Relaxed structures: F-43m TiPtSn(110) on C2/m SrBi2O4(100)

3 cells of TiPtSn(110) on 3 of SrBi2O4(100), with [1-1-2] along [011]; the film is strained by −0.7% and −2.3% in the plane and +1.4% along its normal. The learned potential PET-MAD placed the film on the substrate, for up to three pairs of terminations. DFT then relaxed up to 6 Å on each side of the interface, with the rest of the substrate held and the rest of the film rigid, and the same atoms of each slab alone.

The interface (24 Bi, 48 O, 33 Pt, 33 Sn, 12 Sr and 33 Ti atoms), relaxed in r2SCAN+rVV10:
183
Lattice="4.3374 6.0357 0 -8.6748 6.0357 0 0 0 56" pbc="T T F"
Bi -2.168 3.102 7.247
Bi 2.169 3.102 7.247
Bi -2.168 9.137 7.247
O -4.334 3.734 7.545
O 0.003 3.734 7.545
O -4.334 9.77 7.545
O -6.504 5.21 7.592
O -2.167 5.21 7.592
O 2.171 5.21 7.592
Bi -4.338 5.894 7.673
Bi -0.001 5.894 7.673
Bi -4.338 11.93 7.673
O -2.166 2.382 9.142
O -6.504 8.418 9.142
O -2.166 8.418 9.142
O -4.337 5.843 9.686
O 0.001 5.843 9.686
O -4.337 11.879 9.686
Sr -4.336 3.428 10.306
Sr 0.001 3.428 10.306
Sr -4.336 9.464 10.306
Sr -6.505 6.593 10.828
Sr -2.167 6.593 10.828
Sr 2.17 6.593 10.828
O -2.169 4.189 11.456
O 2.169 4.189 11.456
O -2.169 10.224 11.456
O 0 1.597 11.995
O -4.337 7.633 11.995
O 0 7.633 11.995
Bi -2.169 4.112 13.47
Bi 2.169 4.112 13.47
Bi -2.169 10.148 13.47
O -4.337 4.797 13.617
O 0 4.797 13.617
O -6.506 6.28 13.623
O -2.169 6.28 13.623
O 2.169 6.28 13.623
O -4.337 10.832 13.617
Bi 0 0.891 13.91
Bi -4.337 6.927 13.91
Bi 0 6.927 13.91
Bi -4.337 3.786 16.798
Bi 0 3.786 16.798
Bi -4.337 9.822 16.798
O -2.169 4.433 17.085
O 2.169 4.433 17.085
O -4.337 5.916 17.091
O 0 5.916 17.091
O -2.169 10.468 17.085
O -4.337 11.951 17.091
Bi -6.506 6.6 17.238
Bi -2.169 6.6 17.238
Bi 2.169 6.6 17.238
O -4.337 3.08 18.712
O 0 3.08 18.712
O -4.337 9.115 18.712
O -2.189 6.515 19.241
O 2.197 6.564 19.263
O -6.498 6.653 19.269
Sr 2.145 4.146 19.792
Sr -2.214 4.144 19.927
Sr -2.117 10.18 19.85
Sr 0.007 1.13 20.38
Sr -0.043 7.169 20.359
Sr -4.196 7.388 20.462
O -4.494 5.082 20.935
O -0.036 4.77 20.974
O -4.229 10.832 21.037
O -1.861 8.389 21.545
O -3.098 2.722 21.88
O 2.182 3.259 22.122
O -0.378 2.146 22.582
O 2.151 5.92 22.631
Bi -4.157 4.451 22.821
O -2.354 5.581 22.755
Bi 0.382 4.216 22.897
Bi -4.85 10.378 22.937
O -4.209 8.08 22.954
Bi -2.188 7.596 23.442
Bi -2.158 1.747 23.532
Bi -5.852 7.059 24.156
O -0.116 6.16 25.257
O -1.679 9.963 25.257
Sn -0.212 1.431 26.313
Sn -1.882 5.491 26.387
Pt -2.556 2.922 26.517
Ti -4.837 4.421 26.494
Pt -4.137 6.917 26.452
Ti -6.227 8.511 26.527
Sn -3.352 9.453 26.509
Pt 3.161 4.957 26.589
Ti 1.013 6.447 26.591
Ti -1.206 3.378 28.592
Ti -2.642 7.425 28.643
Pt 0.981 1.9 28.723
Sn 1.688 4.431 28.725
Pt -0.494 5.925 28.669
Sn -5.493 6.464 28.688
Sn 0.258 8.465 28.677
Pt -1.91 9.965 28.69
Ti -4.096 11.47 28.662
Sn -0.455 1.434 30.895
Pt -2.652 2.911 30.868
Ti -4.806 4.436 30.887
Pt 3.14 4.932 30.891
Sn -1.89 5.442 30.88
Ti 0.97 6.435 30.885
Pt -4.077 6.944 30.89
Ti -6.251 8.442 30.891
Sn -3.333 9.481 30.883
Pt 0.973 1.912 33.089
Ti -1.193 3.421 33.089
Sn 1.726 4.45 33.089
Pt -0.473 5.936 33.089
Sn -5.503 6.461 33.089
Ti -2.639 7.444 33.089
Sn 0.28 8.473 33.089
Pt -1.919 9.96 33.089
Ti -4.085 11.468 33.089
Sn -0.443 1.432 35.304
Pt -2.642 2.918 35.305
Ti -4.808 4.426 35.305
Pt 3.142 4.93 35.305
Sn -1.889 5.455 35.304
Ti 0.975 6.438 35.305
Pt -4.087 6.942 35.305
Ti -6.254 8.45 35.305
Sn -3.335 9.479 35.304
Pt 0.973 1.912 37.521
Ti -1.193 3.421 37.521
Sn 1.726 4.45 37.52
Pt -0.473 5.936 37.521
Sn -5.503 6.461 37.52
Ti -2.639 7.444 37.521
Sn 0.28 8.473 37.52
Pt -1.919 9.96 37.521
Ti -4.085 11.468 37.521
Sn -0.443 1.432 39.736
Pt -2.642 2.918 39.736
Ti -4.808 4.426 39.737
Pt 3.142 4.93 39.736
Sn -1.889 5.455 39.736
Ti 0.975 6.438 39.737
Pt -4.087 6.942 39.736
Ti -6.254 8.45 39.737
Sn -3.335 9.479 39.736
Pt 0.973 1.912 41.952
Ti -1.193 3.421 41.952
Sn 1.726 4.45 41.952
Pt -0.473 5.936 41.952
Sn -5.503 6.461 41.952
Ti -2.639 7.444 41.952
Sn 0.28 8.473 41.952
Pt -1.919 9.96 41.952
Ti -4.085 11.468 41.952
Ti -4.81 4.425 44.14
Ti 0.974 6.437 44.14
Ti -6.255 8.448 44.14
Sn -0.443 1.432 44.163
Pt -2.638 2.919 44.154
Pt 3.145 4.931 44.154
Sn -1.889 5.456 44.163
Pt -4.084 6.943 44.154
Sn -3.335 9.479 44.163
Sn 1.696 4.439 46.32
Sn -5.534 6.45 46.32
Sn 0.25 8.462 46.32
Pt 0.973 1.911 46.366
Ti -1.19 3.419 46.411
Pt -0.473 5.935 46.366
Ti -2.636 7.442 46.411
Pt -1.919 9.959 46.366
Ti -4.082 11.466 46.411
Pt -2.566 2.951 48.43
Ti -4.688 4.47 48.439
Pt 3.217 4.963 48.43
Ti 1.095 6.482 48.439
Pt -4.011 6.975 48.43
Ti -6.134 8.494 48.439
Sn -0.259 1.509 48.826
Sn -1.704 5.533 48.826
Sn -3.15 9.557 48.826

The strained slab of F-43m TiPtSn(110) alone (33 Pt, 33 Sn and 33 Ti atoms), relaxed in r2SCAN+rVV10:
99
Lattice="4.3374 6.0357 0 -8.6748 6.0357 0 0 0 35.84" pbc="T T F"
Sn -0.199 1.731 6.574
Sn -1.645 5.755 6.575
Sn -3.091 9.778 6.575
Pt -2.543 3.171 7.023
Ti -4.684 4.686 7.014
Pt 3.24 5.183 7.023
Ti 1.099 6.698 7.014
Pt -3.989 7.195 7.023
Ti -6.13 8.71 7.014
Ti -1.169 3.617 9.029
Ti -2.615 7.641 9.029
Ti -4.061 11.665 9.029
Pt 1.022 2.121 9.06
Sn 1.736 4.648 9.12
Pt -0.424 6.145 9.06
Sn -5.493 6.66 9.12
Sn 0.29 8.671 9.12
Pt -1.87 10.169 9.06
Sn -0.406 1.636 11.268
Pt -2.608 3.122 11.296
Ti -4.777 4.631 11.293
Pt 3.175 5.133 11.296
Sn -1.852 5.66 11.268
Ti 1.006 6.643 11.293
Pt -4.054 7.145 11.296
Ti -6.223 8.655 11.293
Sn -3.297 9.683 11.268
Pt 1.002 2.115 13.489
Ti -1.165 3.623 13.489
Sn 1.754 4.652 13.489
Pt -0.444 6.139 13.489
Sn -5.475 6.664 13.489
Ti -2.611 7.647 13.489
Sn 0.309 8.676 13.489
Pt -1.89 10.162 13.489
Ti -4.056 11.671 13.489
Sn -0.414 1.634 15.705
Pt -2.613 3.121 15.705
Ti -4.779 4.629 15.705
Pt 3.17 5.133 15.705
Sn -1.86 5.658 15.705
Ti 1.004 6.641 15.705
Pt -4.059 7.144 15.705
Ti -6.225 8.653 15.705
Sn -3.306 9.682 15.705
Pt 1.002 2.115 17.921
Ti -1.165 3.623 17.921
Sn 1.754 4.652 17.92
Pt -0.444 6.139 17.921
Sn -5.475 6.664 17.92
Ti -2.611 7.647 17.921
Sn 0.309 8.676 17.92
Pt -1.89 10.162 17.921
Ti -4.056 11.671 17.921
Sn -0.414 1.634 20.136
Pt -2.613 3.121 20.137
Ti -4.779 4.629 20.137
Pt 3.17 5.133 20.137
Sn -1.86 5.658 20.136
Ti 1.004 6.641 20.137
Pt -4.059 7.144 20.137
Ti -6.225 8.653 20.137
Sn -3.306 9.682 20.136
Pt 1.002 2.115 22.352
Ti -1.165 3.623 22.353
Sn 1.754 4.652 22.352
Pt -0.444 6.139 22.352
Sn -5.475 6.664 22.352
Ti -2.611 7.647 22.353
Sn 0.309 8.676 22.352
Pt -1.89 10.162 22.352
Ti -4.056 11.671 22.353
Ti -4.781 4.627 24.54
Ti 1.002 6.639 24.54
Ti -6.227 8.651 24.54
Sn -0.414 1.634 24.563
Pt -2.609 3.122 24.555
Pt 3.174 5.134 24.555
Sn -1.86 5.658 24.563
Pt -4.055 7.146 24.555
Sn -3.306 9.682 24.563
Sn 1.724 4.641 26.72
Sn -5.505 6.653 26.72
Sn 0.278 8.665 26.72
Pt 1.001 2.114 26.766
Ti -1.162 3.621 26.811
Pt -0.445 6.137 26.766
Ti -2.607 7.645 26.811
Pt -1.89 10.161 26.766
Ti -4.053 11.669 26.811
Pt -2.537 3.153 28.83
Ti -4.659 4.672 28.839
Pt 3.246 5.165 28.83
Ti 1.124 6.684 28.839
Pt -3.983 7.177 28.83
Ti -6.105 8.696 28.839
Sn -0.23 1.712 29.226
Sn -1.676 5.735 29.226
Sn -3.122 9.759 29.226
